Relaxed crystal structures

Mg2HgAs2 (Ibca), relaxed in r2SCAN+rVV10:
{"group": "Ibca", "cell": {"a": 12.508, "b": 12.518, "c": 12.378}, "sites": [["Hg", "16f", 0.4009, 0.1462, 0.3802], ["Mg", "16f", 0.3663, 0.3894, 0.1412], ["Mg", "16f", 0.1429, 0.3803, 0.3789], ["As", "8b", 0.25, 0.25, 0.25], ["As", "8c", 0.992, 0, 0.25], ["As", "8d", 0.25, 0.9903, 0], ["As", "8e", 0, 0.25, 0.9658]]}

Hg3As2 (Ia-3), no spin, relaxed in r2SCAN+rVV10:
{"group": "Ia-3", "cell": {"a": 12.835}, "sites": [["Hg", "48e", 0.0981, 0.158, 0.6121], ["As", "8a", 0, 0, 0], ["As", "24d", 0.2623, 0, 0.25]]}

Mg3Sn6As8 (P4332), relaxed in r2SCAN+rVV10:
{"group": "P4_332", "cell": {"a": 12.321}, "sites": [["Mg", "4b", 0.625, 0.625, 0.625], ["Mg", "8c", -0.0101, -0.0101, -0.0101], ["Sn", "24e", 0.1838, 0.4162, 0.9681], ["As", "8c", 0.3918, 0.3918, 0.3918], ["As", "24e", 0.16, 0.1082, 0.3717]]}

Mg3As2 (I41/acd), relaxed in r2SCAN+rVV10:
{"group": "I4_1/acd", "origin": 2, "cell": {"a": 12.375, "c": 24.564}, "sites": [["Mg", "32g", 0.1387, 0.3797, 0.0554], ["Mg", "32g", 0.1155, 0.6417, 0.0697], ["Mg", "32g", 0.12, 0.1212, 0.063], ["As", "16d", 0, 0.25, 1.0017], ["As", "16e", 0.2287, 0, 0.25], ["As", "32g", 0.2436, 0.2569, 0.1248]]}

Mg11HgAs8 (C2), relaxed in r2SCAN+rVV10:
{"group": "I2", "cell": {"a": 12.359, "b": 12.354, "c": 12.38, "beta": 89.7}, "sites": [["Hg", "4c", 0.8959, 0.3727, 0.4037], ["Mg", "4c", 0.1347, 0.145, 0.3759], ["Mg", "4c", 0.3679, 0.3561, 0.3763], ["Mg", "4c", 0.3629, 0.8556, 0.6228], ["Mg", "4c", 0.1433, 0.6427, 0.6242], ["Mg", "4c", 0.1292, 0.386, 0.1448], ["Mg", "4c", 0.3704, 0.1166, 0.1475], ["Mg", "4c", 0.3716, 0.6175, 0.8572], ["Mg", "4c", 0.1324, 0.8858, 0.8564], ["Mg", "4c", 0.6026, 0.1179, 0.3819], ["Mg", "4c", 0.6067, 0.6195, 0.6123], ["Mg", "4c", 0.896, 0.8804, 0.6123], ["As", "4c", 0.0003, 0.2497, 0.2476], ["As", "4c", 0.5035, 0.2515, 0.247], ["As", "4c", 0.7328, 0.0017, 0.2542], ["As", "4c", 0.772, -0.0009, 0.7505], ["As", "4c", 0.7493, 0.2505, 0.978], ["As", "4c", 0.7573, 0.7441, 0.0147], ["As", "2a", 0, 0.9777, 0], ["As", "2a", 0, 0.4773, 0], ["As", "2b", 0.5, 0.5252, 0], ["As", "2b", 0.5, 0.0295, 0]]}

Mg11HgAs8 (C2), relaxed in r2SCANh:
{"group": "I2", "cell": {"a": 12.38, "b": 12.368, "c": 12.398, "beta": 89.7}, "sites": [["Hg", "4c", 0.8957, 0.3729, 0.403], ["Mg", "4c", 0.1346, 0.1446, 0.3762], ["Mg", "4c", 0.3679, 0.3562, 0.3766], ["Mg", "4c", 0.3633, 0.8558, 0.6228], ["Mg", "4c", 0.1429, 0.6428, 0.6242], ["Mg", "4c", 0.1293, 0.3856, 0.1446], ["Mg", "4c", 0.3703, 0.1166, 0.1471], ["Mg", "4c", 0.3717, 0.6174, 0.8572], ["Mg", "4c", 0.1322, 0.8857, 0.8563], ["Mg", "4c", 0.6031, 0.1179, 0.382], ["Mg", "4c", 0.6068, 0.6195, 0.6126], ["Mg", "4c", 0.8957, 0.8803, 0.6128], ["As", "4c", 0.0005, 0.2496, 0.2478], ["As", "4c", 0.5032, 0.2512, 0.2474], ["As", "4c", 0.7328, 0.0018, 0.2542], ["As", "4c", 0.772, -0.0009, 0.7505], ["As", "4c", 0.7494, 0.2504, 0.9781], ["As", "4c", 0.7567, 0.7445, 0.0149], ["As", "2a", 0, 0.9778, 0], ["As", "2a", 0, 0.4773, 0], ["As", "2b", 0.5, 0.5247, 0], ["As", "2b", 0.5, 0.0289, 0]]}

Mg11HgAs8 (I41), relaxed in r2SCAN+rVV10:
{"group": "I4_1", "cell": {"a": 12.408, "c": 24.665}, "sites": [["Hg", "8b", 0.1018, 0.4051, 0.08], ["Mg", "8b", 0.3846, 0.3889, 0.931], ["Mg", "8b", 0.8817, 0.1102, 0.9308], ["Mg", "8b", 0.6134, 0.1074, 0.0699], ["Mg", "8b", 0.1382, 0.135, 0.0536], ["Mg", "8b", 0.3626, 0.1268, 0.9428], ["Mg", "8b", 0.8555, 0.3734, 0.9467], ["Mg", "8b", 0.6344, 0.3691, 0.0554], ["Mg", "8b", 0.1224, 0.8755, 0.0619], ["Mg", "8b", 0.3831, 0.8651, 0.9374], ["Mg", "8b", 0.8769, 0.6341, 0.9391], ["Mg", "8b", 0.6239, 0.6292, 0.063], ["As", "4a", 0, 0, 0.0002], ["As", "4a", 0, 0, 0.2469], ["As", "4a", 0, 0, 0.5019], ["As", "4a", 0, 0, 0.7459], ["As", "8b", 0.2294, 0.7515, 0.2507], ["As", "8b", 0.7662, 0.7431, 0.7477], ["As", "8b", 0.2435, 0.009, 0.1226], ["As", "8b", 0.261, 0.0011, 0.8748], ["As", "8b", 0.7566, 0.4952, 0.8754], ["As", "8b", 0.7387, 0.489, 0.1259]]}

Mg11HgAs8 (Cc), relaxed in r2SCAN+rVV10:
{"group": "Ia", "cell": {"a": 12.346, "b": 12.377, "c": 12.368, "beta": 89.76}, "sites": [["Hg", "4a", 0.1533, 0.3687, 0.4079], ["Mg", "4a", 0.851, 0.1174, 0.3838], ["Mg", "4a", 0.359, 0.3824, 0.6128], ["Mg", "4a", 0.1439, 0.6202, 0.1139], ["Mg", "4a", 0.3854, 0.1472, 0.3793], ["Mg", "4a", 0.6144, 0.3587, 0.3783], ["Mg", "4a", 0.1135, 0.1412, 0.627], ["Mg", "4a", 0.391, 0.8541, 0.1267], ["Mg", "4a", 0.3783, 0.3825, 0.145], ["Mg", "4a", 0.622, 0.1157, 0.1458], ["Mg", "4a", 0.1206, 0.3864, 0.8571], ["Mg", "4a", 0.3848, 0.6158, 0.3542], ["As", "4a", 0.2484, 0.245, 0.2467], ["As", "4a", 0.7515, 0.2509, 0.2498], ["As", "4a", 0.9798, -0.0013, 0.2518], ["As", "4a", 0.0192, -0.004, 0.7487], ["As", "4a", 0.2545, 0.9726, 0.001], ["As", "4a", 0.75, 0.5237, 0.001], ["As", "4a", -0.0053, 0.2573, 0.9838], ["As", "4a", 0.0013, 0.7515, 0.0208]]}
